Relaxed structures from a DFT study of Sb on B's site in Al7BN8 (Cm)

They can include metastable forms and reference structures, such as a clean host or a free molecule. Learned potentials proposed many of the starting structures, and made any amorphous part.

A periodic cell (Al42B5N48Sb, charge -1, atomic moments summing to 0.5 μB), relaxed in r2SCAN:
96
Lattice="9.7657 0 0.0055 4.8829 -9.1373 0.0027 -0.0177 0 -10.5579" pbc="T T T"
Al 4.916 -9.116 -10.548
N 8.014 -9.128 -10.521
Al 5.014 -6.054 -10.54
N 12.912 -6.058 -10.54
Al 4.837 -3.02 -10.529
N 8.045 -3.035 -10.55
Al 9.911 -3.045 -10.547
Al 2.528 -1.605 -9.773
N 10.435 -7.574 -9.712
Al 12.276 -7.565 -9.686
Al 7.391 -7.538 -9.719
N 5.597 -1.507 -9.744
Al 7.419 -1.523 -9.707
N 5.498 -7.608 -9.624
Al 2.517 -4.561 -9.619
N 10.385 -4.579 -9.627
N 5.494 -4.52 -9.629
Al 7.38 -4.509 -9.631
N 10.399 -1.49 -9.614
N 3.429 -2.319 -8.356
N 8.15 -7.083 -8.138
Al 5.079 -1.635 -7.974
Al 4.833 -7.52 -7.875
Al 9.9 -7.524 -7.934
Al 9.812 -4.571 -7.857
Al 4.882 -4.515 -7.865
Al 9.712 -1.568 -7.867
N 12.708 -7.502 -7.816
N 2.995 -4.856 -7.755
N 7.914 -4.291 -7.777
N 7.833 -1.618 -7.825
N 5.23 -9.095 -6.974
Al 12.206 -9.129 -6.985
N 5.522 -6.055 -7.005
N 10.604 -6.072 -6.982
B 12.196 -6.107 -7.009
Al 7.365 -5.922 -7.017
Al 2.502 -3.162 -7.037
N 5.759 -3.062 -6.978
B 7.334 -3.027 -7.008
N 10.411 -3.038 -7.009
Sb 2.447 -0.199 -7.035
N 5.409 -0.012 -7.034
N 12.757 -6.106 -5.375
N 7.885 -3.007 -5.378
Al 4.877 -6.071 -5.283
N 7.988 -6.06 -5.268
Al 9.87 -6.072 -5.266
N 3.128 -3.041 -5.279
Al 5.005 -3.034 -5.266
Al 9.769 -3.024 -5.282
Al 9.822 -9.116 -5.216
N 12.757 -9.12 -5.214
Al 14.609 -9.11 -5.174
N 7.951 -9.083 -5.015
N 5.502 -4.576 -4.363
Al 7.378 -4.555 -4.377
Al 2.496 -4.548 -4.399
N 10.381 -4.526 -4.373
N 10.358 -1.514 -4.355
N 5.473 -7.576 -4.346
N 10.376 -7.586 -4.337
Al 12.234 -7.6 -4.33
Al 7.355 -7.495 -4.277
Al 2.481 -1.58 -4.315
N 5.494 -1.511 -4.34
Al 7.353 -1.501 -4.336
Al 4.953 -7.599 -2.559
Al 9.839 -7.566 -2.566
N 7.924 -4.656 -2.553
Al 9.836 -4.558 -2.597
N 3.041 -4.451 -2.582
Al 4.955 -4.538 -2.589
Al 4.955 -1.534 -2.566
Al 9.838 -1.496 -2.567
N 12.809 -7.723 -2.504
N 7.924 -7.431 -2.478
N 3.039 -1.661 -2.513
N 7.928 -1.375 -2.51
N 10.594 -9.113 -1.759
B 2.471 -3.07 -1.766
N 10.577 -3.034 -1.763
N 5.566 -9.118 -1.717
Al 7.406 -9.122 -1.71
B 12.244 -9.115 -1.725
N 5.703 -6.063 -1.743
N 10.435 -6.053 -1.718
Al 12.274 -6.058 -1.7
B 7.358 -6.04 -1.722
N 5.546 -3.042 -1.706
Al 7.385 -3.033 -1.7
N 2.962 -3.099 -0.293
N 7.865 -6.016 -0.213
N 12.813 -9.109 -0.146
Al 9.925 -9.115 0.002
Al 9.768 -6.065 0.004

A periodic cell (Al42B5N48Sb, charge -2), relaxed in r2SCAN:
96
Lattice="9.7657 0 0.0055 4.8829 -9.1373 0.0027 -0.0177 0 -10.5579" pbc="T T T"
Al 5.011 -6.072 -10.552
Al 9.709 -6.123 -10.527
N 12.905 -6.094 -10.532
N 8.006 -3.054 -10.53
Al 9.877 -3.082 -10.535
N 5.47 -7.622 -9.66
Al 7.397 -7.622 -9.674
N 10.466 -7.627 -9.706
Al 12.297 -7.608 -9.69
Al 2.497 -1.51 -9.742
N 5.517 -1.544 -9.685
Al 7.368 -1.548 -9.689
Al 2.477 -4.631 -9.625
N 10.359 -4.619 -9.617
N 5.485 -4.534 -9.623
Al 7.376 -4.548 -9.617
N 10.358 -1.525 -9.644
N 8.304 -6.882 -8.225
N 3.207 -1.896 -8.045
Al 4.837 -7.589 -7.903
Al 9.978 -7.5 -7.916
Al 4.951 -4.592 -7.854
Al 9.771 -4.615 -7.857
Al 5.039 -1.58 -7.892
Al 9.675 -1.612 -7.902
N 12.72 -7.491 -7.805
N 3.052 -4.798 -7.78
N 7.879 -4.267 -7.756
N 7.789 -1.627 -7.816
Sb 7.351 -9.106 -7.29
N 10.303 -9.117 -6.957
N 5.564 -6.131 -7.015
B 12.237 -6.08 -6.987
N 10.666 -6.043 -6.963
Al 7.411 -5.926 -7.008
Al 2.488 -3.188 -6.988
N 5.706 -3.074 -6.989
N 10.407 -3.062 -7.018
B 7.312 -3.019 -7.006
N 0.32 -0.05 -7.033
Al 12.221 -9.127 -6.949
N 12.805 -6.097 -5.381
N 7.891 -3.027 -5.39
Al 4.918 -6.108 -5.284
N 8.022 -6.09 -5.262
Al 9.911 -6.085 -5.252
Al 5.009 -3.054 -5.254
N 3.125 -3.047 -5.253
Al 9.778 -3.048 -5.284
N 12.823 -9.136 -5.202
Al 0.04 -0.018 -5.218
Al 9.769 -9.133 -5.102
N 5.511 -7.609 -4.367
Al 2.513 -4.564 -4.355
N 5.515 -4.604 -4.368
Al 7.398 -4.573 -4.364
N 10.397 -4.537 -4.351
N 10.387 -1.555 -4.353
N 10.447 -7.569 -4.333
Al 12.281 -7.618 -4.33
N 5.558 -1.568 -4.345
Al 7.39 -1.516 -4.332
Al 7.395 -7.522 -4.222
Al 2.503 -1.625 -4.208
N 3.298 -0.008 -4.185
Al 4.986 -7.619 -2.569
Al 9.793 -7.597 -2.592
Al 4.955 -4.558 -2.585
Al 9.836 -4.592 -2.569
Al 4.906 -1.54 -2.602
Al 9.868 -1.533 -2.558
N 12.837 -7.755 -2.5
N 7.931 -4.618 -2.549
N 3.048 -4.517 -2.532
N 7.955 -1.392 -2.504
N 7.897 -7.284 -2.425
N 3.013 -1.861 -2.407
Al 7.477 -9.133 -1.893
N 0.724 -0.005 -1.757
N 5.725 -0.007 -1.776
N 5.685 -6.061 -1.743
N 10.425 -6.099 -1.695
Al 12.263 -6.12 -1.691
B 7.358 -6.039 -1.691
B 2.478 -3.109 -1.677
N 10.575 -3.084 -1.717
N 5.547 -3.046 -1.718
Al 7.386 -3.03 -1.701
B 7.368 -0.008 -1.745
N 7.833 -6.023 -0.187
N 8.057 -9.133 -0.089
N 2.973 -3.124 -0.134
N 7.926 -0.017 -0.147
Al 4.872 -3.051 -0.006
Al 0.061 -0.007 -0.031
Al 5.036 -0.004 -0.026

A periodic cell (Al42B5N48Sb, charge -2), relaxed in r2SCAN:
96
Lattice="9.7657 0 0.0055 4.8829 -9.1373 0.0027 -0.0177 0 -10.5579" pbc="T T T"
Al 4.991 -6.064 -10.552
N 12.885 -6.087 -10.539
N 8.003 -3.051 -10.542
Al 9.875 -3.072 -10.549
N 5.46 -7.615 -9.662
Al 7.374 -7.637 -9.72
N 10.421 -7.605 -9.706
Al 12.262 -7.597 -9.696
Al 2.493 -1.501 -9.714
N 5.543 -1.529 -9.71
Al 7.384 -1.541 -9.699
N 10.342 -1.52 -9.66
Al 2.474 -4.611 -9.636
N 10.352 -4.612 -9.628
N 5.468 -4.524 -9.631
Al 7.355 -4.525 -9.631
N 8.173 -7.091 -8.122
N 3.308 -2.072 -8.133
Al 4.801 -7.554 -7.912
Al 9.944 -7.532 -7.912
Al 4.917 -4.57 -7.862
Al 9.804 -4.564 -7.859
Al 5.068 -1.611 -7.915
Al 9.689 -1.577 -7.91
N 12.683 -7.495 -7.817
N 3.018 -4.837 -7.786
N 7.904 -4.306 -7.778
N 7.804 -1.64 -7.82
Sb 2.458 -0.004 -7.37
N 5.155 -9.131 -7.031
N 5.534 -6.104 -7.023
B 12.201 -6.099 -7.013
N 10.613 -6.05 -6.983
Al 7.379 -5.933 -6.998
Al 2.501 -3.207 -7.001
N 5.737 -3.092 -6.986
B 7.324 -3.04 -7.013
N 10.42 -3.027 -7.021
N 5.411 -0.002 -6.971
Al 7.329 0 -6.955
N 12.779 -6.103 -5.392
N 7.898 -3.032 -5.394
Al 4.896 -6.097 -5.291
N 8.004 -6.087 -5.261
Al 9.89 -6.082 -5.257
N 3.123 -3.051 -5.264
Al 5.009 -3.055 -5.262
Al 9.78 -3.039 -5.289
Al 4.904 -9.135 -5.216
N 7.919 0 -5.204
Al 4.875 0 -5.121
N 5.492 -7.593 -4.366
Al 2.507 -4.565 -4.368
N 5.508 -4.602 -4.369
Al 7.389 -4.572 -4.365
N 10.39 -4.533 -4.366
N 10.377 -1.542 -4.364
N 10.431 -7.57 -4.345
Al 12.265 -7.616 -4.334
N 5.549 -1.566 -4.349
Al 7.383 -1.52 -4.336
Al 7.375 -7.515 -4.227
Al 2.493 -1.623 -4.23
N 3.282 -0.001 -4.213
Al 4.976 -7.612 -2.571
Al 9.785 -7.599 -2.602
Al 9.833 -4.586 -2.585
Al 4.95 -4.55 -2.588
Al 4.903 -1.539 -2.606
Al 9.861 -1.524 -2.568
N 12.83 -7.749 -2.505
N 7.927 -4.618 -2.546
N 3.046 -4.519 -2.549
N 7.949 -1.389 -2.508
N 7.888 -7.285 -2.425
N 3.006 -1.851 -2.428
Al 2.582 0.001 -1.896
N 5.597 -9.136 -1.757
N 5.717 0.001 -1.782
B 7.36 0.001 -1.751
N 5.68 -6.057 -1.738
N 10.42 -6.096 -1.715
Al 12.258 -6.113 -1.705
B 7.353 -6.041 -1.688
B 2.469 -3.094 -1.691
N 10.564 -3.079 -1.735
N 5.537 -3.04 -1.717
Al 7.376 -3.023 -1.706
N 7.836 -6.021 -0.161
N 2.954 -3.114 -0.168
N 7.913 0.001 -0.154
N 3.164 -0.001 -0.11
Al 9.734 -6.103 -0.002
Al 4.85 -3.031 -0.003
Al 0.048 0 -0.036
Al 5.023 0 -0.034

A periodic cell (Al42B5N48Sb, charge -3, atomic moments summing to 0.5 μB), relaxed in r2SCAN:
96
Lattice="9.7657 0 0.0055 4.8829 -9.1373 0.0027 -0.0177 0 -10.5579" pbc="T T T"
Al 5.007 -6.06 -10.535
Al 9.698 -6.117 -10.507
N 12.901 -6.082 -10.516
N 8.017 -3.058 -10.518
Al 9.888 -3.079 -10.529
Al 4.821 -3.025 -10.516
Al 7.396 -7.613 -9.688
N 10.462 -7.625 -9.703
Al 12.289 -7.6 -9.679
Al 2.513 -1.526 -9.696
N 5.574 -1.516 -9.706
Al 7.402 -1.541 -9.682
N 5.478 -7.618 -9.642
Al 2.486 -4.595 -9.6
N 10.361 -4.612 -9.607
N 5.479 -4.525 -9.61
Al 7.372 -4.548 -9.595
N 10.361 -1.52 -9.637
N 8.298 -6.86 -8.273
N 3.399 -2.245 -8.255
Al 4.818 -7.549 -7.889
Al 9.941 -7.521 -7.917
Al 5.058 -1.613 -7.918
Al 9.697 -1.592 -7.886
N 12.693 -7.504 -7.799
Al 9.771 -4.617 -7.846
Al 4.893 -4.527 -7.848
N 7.805 -1.63 -7.804
N 3.008 -4.853 -7.743
N 7.887 -4.279 -7.734
Sb 2.376 -0.002 -7.154
N 10.271 -9.136 -6.953
N 5.531 -6.084 -7.013
N 10.634 -6.068 -6.954
B 12.21 -6.103 -6.988
Al 7.386 -5.966 -7.01
Al 2.5 -3.172 -7.01
N 5.747 -3.07 -6.959
N 10.41 -3.057 -7.01
B 7.325 -3.033 -6.989
N 0.232 -0.001 -7.015
Al 7.326 0.001 -6.945
N 12.789 -6.112 -5.363
N 7.903 -3.024 -5.366
Al 4.902 -6.095 -5.28
N 8.014 -6.078 -5.255
N 3.131 -3.061 -5.257
Al 9.783 -3.045 -5.276
Al 9.896 -6.084 -5.245
Al 5.012 -3.055 -5.248
Al 0.007 -0.001 -5.202
N 7.908 0 -5.185
Al 4.889 0 -5.089
N 5.492 -7.598 -4.354
Al 2.509 -4.57 -4.359
N 5.511 -4.6 -4.351
Al 7.392 -4.569 -4.357
N 10.375 -1.541 -4.351
N 10.437 -7.565 -4.323
Al 12.268 -7.614 -4.311
N 10.393 -4.537 -4.346
N 5.554 -1.573 -4.327
Al 7.385 -1.523 -4.313
Al 7.383 -7.529 -4.246
Al 2.5 -1.61 -4.249
N 3.324 -0.001 -4.117
Al 4.982 -7.609 -2.557
Al 9.772 -7.597 -2.586
Al 9.823 -4.591 -2.564
Al 4.941 -4.548 -2.57
Al 4.888 -1.541 -2.59
Al 9.866 -1.53 -2.553
N 12.831 -7.752 -2.485
N 7.918 -4.61 -2.542
N 3.037 -4.53 -2.543
N 7.95 -1.388 -2.487
N 7.877 -7.27 -2.43
N 2.994 -1.87 -2.432
Al 2.595 0 -1.908
N 0.723 0 -1.753
N 5.719 -0.001 -1.772
N 5.671 -6.053 -1.73
N 10.413 -6.097 -1.685
Al 12.254 -6.114 -1.676
B 7.35 -6.029 -1.69
B 2.467 -3.11 -1.69
N 10.556 -3.084 -1.724
N 5.531 -3.04 -1.692
Al 7.372 -3.026 -1.68
B 7.369 -0.002 -1.733
N 7.823 -6.014 -0.197
N 2.944 -3.126 -0.194
N 3.168 0 -0.08
N 7.943 -0.002 -0.141
Al 0.074 -0.001 -0.021
Al 5.039 -0.001 -0.021

A periodic cell (Al105B14N120Sb, charge +2), relaxed in r2SCAN:
240
Lattice="9.7746 -9.1373 5.2844 -9.7746 -9.1373 -5.2844 4.8652 -9.1373 -10.5552" pbc="T T T"
N -1.749 -19.936 -13.227
Al -4.942 -16.667 -13.176
N -1.75 -16.614 -13.227
Al 0.057 -22.887 -13.135
Al 0.057 -13.662 -13.135
N 0.817 -21.361 -12.271
Sb -2.354 -18.275 -12.294
N 0.545 -18.275 -12.263
N -4.245 -15.234 -12.275
N 0.817 -15.188 -12.271
Al -2.414 -15.087 -12.249
N 2.966 -21.334 -10.667
N 2.967 -15.216 -10.667
N -1.929 -12.181 -10.68
Al -4.923 -15.229 -10.552
Al -0.032 -12.176 -10.552
N 3.113 -24.373 -10.524
Al 0.12 -21.334 -10.518
Al 4.863 -21.324 -10.546
Al 0.107 -18.274 -10.45
N 3.085 -18.274 -10.525
N -1.771 -15.24 -10.534
Al 0.12 -15.215 -10.518
Al 4.863 -15.225 -10.546
N 3.114 -12.176 -10.524
Al 4.851 -9.137 -10.55
N -1.814 -18.274 -10.377
Al 2.44 -10.69 -9.654
N 5.489 -25.91 -9.622
Al 2.47 -22.884 -9.634
N 5.483 -22.823 -9.626
N 0.627 -19.805 -9.603
Al 2.507 -19.787 -9.619
N 5.465 -19.821 -9.628
Al 2.507 -16.763 -9.618
N -4.289 -16.733 -9.631
N 0.627 -16.744 -9.603
N 5.465 -16.728 -9.628
N -4.284 -13.741 -9.643
Al -2.405 -13.722 -9.633
N 0.588 -13.67 -9.625
Al 2.471 -13.665 -9.634
N 5.483 -13.726 -9.626
N 0.574 -10.682 -9.633
N 5.489 -10.639 -9.622
Al -2.42 -16.647 -9.524
Al 4.931 -22.838 -7.852
Al -4.827 -13.701 -7.863
Al 4.932 -13.711 -7.852
Al -4.821 -10.676 -7.866
Al 4.833 -10.745 -7.891
Al 0.044 -10.649 -7.854
N 3.019 -22.973 -7.791
N 7.914 -22.661 -7.802
N 7.901 -19.911 -7.794
Al 0.075 -19.818 -7.822
Al 4.94 -19.783 -7.844
Al 9.82 -19.8 -7.847
N 3.028 -19.675 -7.781
N 3.028 -16.875 -7.781
Al 4.941 -16.767 -7.844
Al 9.821 -16.75 -7.847
Al 0.076 -16.732 -7.822
N 7.901 -16.638 -7.794
N 7.914 -13.888 -7.803
N -1.86 -13.838 -7.794
Al 0.055 -13.717 -7.845
N 3.02 -13.576 -7.791
N -6.74 -10.792 -7.801
N 2.971 -10.794 -7.803
N -1.868 -10.535 -7.8
N 2.97 -7.48 -7.803
N -1.847 -16.613 -7.745
N 0.65 -21.331 -6.974
Al 2.489 -21.324 -6.967
N 5.692 -21.318 -7.008
B 7.323 -21.289 -6.997
N 10.415 -21.305 -6.978
N 0.812 -18.275 -7.001
B 2.444 -18.275 -6.98
N 5.526 -18.275 -6.984
Al 7.362 -18.275 -6.973
N 10.576 -18.275 -7
B 7.323 -15.261 -6.997
N -4.074 -15.23 -7.01
B -2.441 -15.222 -6.965
N 0.651 -15.219 -6.974
Al 2.489 -15.226 -6.967
N 5.692 -15.232 -7.008
N 10.415 -15.245 -6.979
Al 7.361 -12.325 -6.965
B -7.322 -12.205 -7.024
N -4.234 -12.19 -7.009
Al -2.396 -12.186 -6.987
N 0.794 -12.184 -7.006
B 2.411 -12.189 -6.991
N 5.53 -12.178 -6.99
N -4.077 -9.137 -7.027
B -2.446 -9.137 -7.009
N 0.627 -9.137 -6.992
Al 2.454 -9.137 -6.978
N 5.424 -9.137 -7.005
N 2.967 -18.274 -5.389
N 12.731 -18.275 -5.379
N -1.918 -15.226 -5.381
N 7.846 -15.231 -5.396
N -6.782 -12.222 -5.441
N 2.956 -12.173 -5.397
N -1.913 -9.137 -5.41
N 2.956 -6.101 -5.397
Al 4.866 -18.274 -5.27
Al 9.866 -18.274 -5.25
Al -0.017 -15.227 -5.262
Al 9.743 -15.236 -5.269
Al -4.88 -12.201 -5.298
N -1.763 -12.196 -5.26
Al 0.107 -12.192 -5.252
Al 4.852 -12.183 -5.268
N 8.003 -12.172 -5.25
Al -4.742 -9.137 -5.273
Al -0.022 -9.137 -5.277
Al 0.107 -6.082 -5.252
N 3.128 -21.326 -5.246
Al 5.002 -21.32 -5.25
Al 0.121 -18.275 -5.239
N 7.996 -18.275 -5.25
N 3.128 -15.223 -5.246
Al 5.002 -15.228 -5.25
N -6.637 -9.137 -5.247
N 3.053 -9.137 -5.234
Al 4.884 -9.137 -5.165
Al -7.284 -10.695 -4.494
Al -7.284 -7.58 -4.494
Al 2.487 -19.833 -4.363
N 5.484 -19.773 -4.356
Al 7.362 -19.762 -4.359
Al -2.399 -16.785 -4.35
N 5.484 -16.775 -4.356
Al 7.362 -16.787 -4.359
Al 2.487 -16.716 -4.363
Al 12.215 -16.721 -4.37
N -4.281 -13.684 -4.354
Al -2.398 -13.677 -4.357
Al 2.479 -13.735 -4.365
N 5.49 -13.67 -4.358
N -4.248 -10.692 -4.394
Al -2.368 -10.693 -4.393
N -4.248 -7.583 -4.394
Al -2.369 -7.581 -4.393
Al 2.478 -4.539 -4.365
N 0.606 -19.825 -4.348
N 0.606 -16.725 -4.348
N 10.349 -16.73 -4.349
N 0.602 -13.73 -4.349
Al 7.37 -13.69 -4.349
N 10.363 -13.742 -4.341
N 5.485 -10.678 -4.346
N 0.567 -10.639 -4.346
Al 2.439 -10.638 -4.348
N 0.567 -7.635 -4.346
Al 2.439 -7.635 -4.348
N 0.602 -4.545 -4.349
Al 7.355 -10.764 -4.24
Al 0.07 -16.764 -2.572
Al 9.819 -16.762 -2.569
Al 4.953 -16.735 -2.582
Al 0.068 -13.694 -2.575
Al 4.948 -13.709 -2.579
Al 9.828 -13.695 -2.561
Al -4.668 -10.728 -2.618
Al 0.043 -10.671 -2.566
Al 4.931 -10.65 -2.553
Al 0.043 -7.603 -2.566
Al 4.931 -7.623 -2.553
Al -4.668 -7.546 -2.618
Al 0.067 -4.581 -2.574
N -1.846 -16.88 -2.51
N 7.907 -16.876 -2.516
N 3.035 -16.62 -2.516
N 3.03 -13.818 -2.529
N -1.848 -13.584 -2.511
N 7.914 -13.573 -2.51
N -1.891 -10.784 -2.515
N 7.927 -10.799 -2.46
N 3.02 -10.531 -2.52
N 3.02 -7.743 -2.52
N -1.891 -7.49 -2.515
N -1.848 -4.69 -2.511
N 3.03 -4.456 -2.529
N 0.663 -18.275 -1.7
Al 2.504 -18.274 -1.718
Al -2.386 -15.237 -1.698
N 0.821 -15.226 -1.733
B 2.453 -15.207 -1.739
N 5.54 -15.22 -1.725
Al 7.378 -15.226 -1.702
N 10.568 -15.228 -1.722
B 12.185 -15.222 -1.707
B -2.422 -12.216 -1.7
N 0.644 -12.179 -1.71
Al 2.486 -12.178 -1.702
N 5.7 -12.18 -1.725
B 7.333 -12.189 -1.681
Al -2.405 -9.137 -1.694
N 0.797 -9.137 -1.73
B 2.433 -9.137 -1.712
N 5.535 -9.137 -1.707
Al 7.378 -9.137 -1.663
B -2.422 -6.058 -1.7
N 0.644 -6.095 -1.71
Al 2.486 -6.097 -1.702
Al -2.386 -3.037 -1.697
N 0.822 -3.048 -1.733
N 2.992 -15.19 -0.156
N 7.856 -12.185 -0.096
N 2.969 -9.137 -0.122
Al 0.118 -15.218 0.016
Al 4.895 -15.21 -0.013
N 8.011 -15.215 0.024
N 3.131 -12.168 0.02
Al 5.008 -12.175 0.031
Al 9.757 -12.184 0.023
Al 0.115 -9.137 0.029
Al 4.871 -9.137 0.014
N 3.131 -6.107 0.02
Al 5.008 -6.099 0.031
Al 0.118 -3.056 0.016
N 8.019 -9.137 0.05
Al 2.497 -13.65 0.905
N 5.493 -13.727 0.931
Al 7.377 -13.734 0.928
Al 2.485 -10.684 0.916
N 5.494 -10.632 0.932
Al 7.375 -10.627 0.934
Al 2.486 -7.591 0.916
N 5.494 -7.643 0.932
Al 2.497 -4.625 0.905
Al 9.845 -10.647 2.712
N 7.929 -10.531 2.775
B 7.339 -9.137 3.569

A periodic cell (Al105B14N120Sb), relaxed in r2SCAN:
240
Lattice="9.7746 -9.1373 5.2844 -9.7746 -9.1373 -5.2844 4.8652 -9.1373 -10.5552" pbc="T T T"
N -1.489 -20.642 -13.606
Al -4.951 -16.661 -13.166
N -1.755 -16.512 -13.234
Al 0.052 -13.679 -13.132
Sb -2.373 -18.351 -12.378
N 0.891 -21.39 -12.26
N 0.518 -18.33 -12.307
N -4.257 -15.215 -12.272
N 0.824 -15.208 -12.276
Al -2.42 -15.082 -12.251
N 2.992 -21.341 -10.659
N 2.978 -15.223 -10.672
N -1.924 -12.182 -10.676
Al -4.928 -15.224 -10.554
Al -0.028 -12.184 -10.553
N 3.114 -24.375 -10.537
Al 0.122 -21.334 -10.545
Al 0.047 -18.284 -10.488
N 3.082 -18.284 -10.547
N -1.777 -15.225 -10.527
Al 0.11 -15.225 -10.527
Al 4.879 -15.223 -10.544
N 3.125 -12.185 -10.53
Al 4.872 -9.15 -10.538
N -1.845 -18.24 -10.339
Al 2.454 -10.7 -9.654
N 5.487 -25.913 -9.621
Al 2.47 -22.887 -9.645
N 5.491 -22.831 -9.629
N 0.619 -19.804 -9.621
Al 2.496 -19.79 -9.639
N 5.47 -19.823 -9.633
N 0.623 -16.76 -9.626
Al 2.498 -16.776 -9.641
N -4.31 -16.719 -9.62
N 5.464 -16.738 -9.632
N -4.287 -13.736 -9.643
Al -2.409 -13.722 -9.63
N 0.597 -13.68 -9.631
Al 2.481 -13.674 -9.64
N 5.504 -13.727 -9.626
N 0.584 -10.69 -9.638
N 5.511 -10.651 -9.616
Al -2.431 -16.651 -9.534
Al 4.926 -22.838 -7.858
Al 4.932 -19.791 -7.853
Al 4.931 -16.785 -7.85
Al -4.834 -13.701 -7.862
Al 0.055 -13.722 -7.851
Al 4.948 -13.719 -7.855
Al 9.774 -13.715 -7.859
Al -4.824 -10.683 -7.864
Al 0.059 -10.654 -7.855
Al 4.852 -10.723 -7.876
N 3.011 -22.967 -7.804
N 7.908 -22.637 -7.793
N 7.904 -19.924 -7.795
Al 0.062 -19.82 -7.845
Al 9.823 -19.808 -7.848
N 3.02 -19.676 -7.799
N 3.018 -16.887 -7.797
Al 9.815 -16.754 -7.85
Al 0.066 -16.735 -7.845
N 7.9 -16.706 -7.796
N -1.858 -13.834 -7.794
N 3.028 -13.587 -7.797
N -6.74 -10.783 -7.84
N 2.977 -10.811 -7.807
N -1.857 -10.543 -7.798
N 2.952 -7.455 -7.818
N -1.857 -16.598 -7.739
N 7.872 -14.066 -7.749
B -7.319 -12.233 -7.055
N 0.641 -21.33 -6.988
Al 2.479 -21.322 -6.984
N 5.686 -21.317 -7.014
B 7.33 -21.296 -7.011
N 10.42 -21.315 -6.981
N 0.799 -18.278 -7.015
B 2.437 -18.275 -6.998
N 5.519 -18.291 -6.986
Al 7.357 -18.305 -6.969
N 10.581 -18.282 -7.003
N 5.665 -15.268 -7.007
B 7.323 -15.31 -7.011
N -4.078 -15.231 -7.006
B -2.44 -15.229 -6.965
N 0.651 -15.228 -6.983
Al 2.492 -15.235 -6.976
N 10.406 -15.238 -6.995
Al 7.395 -12.407 -7.029
N -4.241 -12.196 -7.001
Al -2.404 -12.19 -6.978
N 0.805 -12.193 -7.013
B 2.422 -12.191 -7.003
N 5.55 -12.183 -6.999
N -4.068 -9.139 -7.033
B -2.431 -9.139 -7.009
N 0.654 -9.14 -7.002
Al 2.494 -9.135 -6.979
N 5.3 -9.091 -6.982
N -6.808 -12.251 -5.59
N 2.962 -18.277 -5.408
N 12.743 -18.283 -5.38
N 7.842 -15.263 -5.37
N -1.915 -15.227 -5.377
N 2.968 -12.181 -5.402
N -1.875 -9.128 -5.425
N 2.948 -6.104 -5.411
N 3.121 -21.327 -5.265
Al 4.998 -21.323 -5.256
Al 0.114 -18.277 -5.252
Al 4.863 -18.285 -5.272
Al 9.867 -18.283 -5.254
Al -0.015 -15.232 -5.266
N 3.126 -15.237 -5.25
Al 5.003 -15.243 -5.253
Al 9.737 -15.241 -5.282
Al -4.915 -12.182 -5.267
N -1.738 -12.21 -5.265
Al 0.123 -12.203 -5.257
Al 4.87 -12.184 -5.283
N 8.005 -12.179 -5.28
Al -4.728 -9.149 -5.271
Al 0.007 -9.137 -5.286
Al 0.101 -6.086 -5.261
N 7.997 -18.291 -5.246
N -6.627 -9.166 -5.23
N 3.032 -9.137 -5.212
Al 4.873 -9.124 -5.171
Al -7.238 -10.787 -4.491
Al -7.271 -7.594 -4.459
N 0.6 -19.826 -4.363
Al 2.482 -19.831 -4.379
N 5.486 -19.782 -4.357
Al 7.364 -19.775 -4.353
Al -2.401 -16.786 -4.356
N 5.481 -16.79 -4.354
Al 7.362 -16.802 -4.353
N 0.604 -16.733 -4.351
Al 2.486 -16.727 -4.362
N 10.353 -16.737 -4.362
Al 12.22 -16.723 -4.381
N -4.289 -13.69 -4.357
Al -2.407 -13.674 -4.354
N 0.619 -13.74 -4.355
Al 2.493 -13.742 -4.372
N 5.491 -13.68 -4.367
Al 7.373 -13.693 -4.367
N 10.361 -13.744 -4.353
N -4.156 -10.679 -4.447
Al -2.322 -10.689 -4.408
N 5.477 -10.679 -4.353
N 0.577 -10.648 -4.351
N -4.24 -7.588 -4.398
Al -2.367 -7.592 -4.393
N 0.593 -4.547 -4.365
Al 2.471 -4.546 -4.39
Al 7.358 -10.743 -4.279
Al 2.449 -10.648 -4.348
N 0.569 -7.63 -4.346
Al 2.44 -7.632 -4.341
Al -4.688 -10.837 -2.694
Al 0.072 -16.775 -2.572
Al 9.832 -16.77 -2.579
Al 4.952 -16.748 -2.581
Al 0.081 -13.705 -2.581
Al 4.953 -13.717 -2.588
Al 9.823 -13.696 -2.576
Al 0.054 -10.678 -2.569
Al 4.936 -10.654 -2.565
Al -4.721 -7.566 -2.625
Al 0.039 -7.613 -2.566
Al 4.927 -7.621 -2.55
Al 0.061 -4.59 -2.587
N 3.024 -4.485 -2.577
N -1.845 -16.888 -2.514
N 7.917 -16.885 -2.518
N 3.035 -16.636 -2.516
N 3.037 -13.827 -2.535
N -1.823 -13.601 -2.519
N 7.911 -13.579 -2.52
N -1.857 -10.791 -2.525
N 7.915 -10.812 -2.472
N 3.025 -10.542 -2.518
N 3.017 -7.746 -2.51
N -1.887 -7.509 -2.518
N -1.852 -4.702 -2.52
N 0.799 -3.059 -1.762
N 0.665 -18.286 -1.701
Al 2.509 -18.294 -1.703
Al -2.395 -15.236 -1.71
N 0.826 -15.236 -1.737
B 2.459 -15.221 -1.732
N 5.542 -15.229 -1.731
Al 7.38 -15.234 -1.709
N 10.559 -15.226 -1.73
B 12.178 -15.229 -1.724
B -2.407 -12.242 -1.695
N 0.658 -12.19 -1.713
Al 2.496 -12.188 -1.704
N 5.696 -12.187 -1.731
B 7.331 -12.188 -1.695
Al -2.434 -9.167 -1.717
N 0.808 -9.143 -1.735
B 2.44 -9.138 -1.71
N 5.533 -9.141 -1.711
Al 7.375 -9.138 -1.682
B -2.427 -6.074 -1.705
N 0.643 -6.1 -1.716
Al 2.485 -6.093 -1.698
Al -2.379 -3.047 -1.702
N 2.991 -15.206 -0.17
N 7.85 -12.192 -0.101
N 2.971 -9.143 -0.123
Al 0.123 -15.229 0.014
Al 4.892 -15.227 -0.016
N 8.008 -15.221 0.019
Al 0.011 -12.195 0.007
N 3.131 -12.179 0.022
Al 5.006 -12.184 0.026
Al 9.75 -12.187 0.011
Al 0.109 -9.144 0.017
Al 4.872 -9.14 0.01
N 8.012 -9.141 0.039
N 3.126 -6.1 0.028
Al 5.002 -6.097 0.033
Al 0.14 -3.06 0.011
Al 2.504 -13.669 0.91
N 5.485 -13.736 0.928
Al 7.369 -13.745 0.923
Al 2.489 -10.689 0.915
N 5.491 -10.639 0.928
Al 7.373 -10.631 0.926
Al 2.487 -7.593 0.92
N 5.494 -7.648 0.927
Al 2.538 -4.579 0.934
Al 9.845 -10.654 2.702
N 7.928 -10.538 2.766
B 7.344 -9.143 3.565
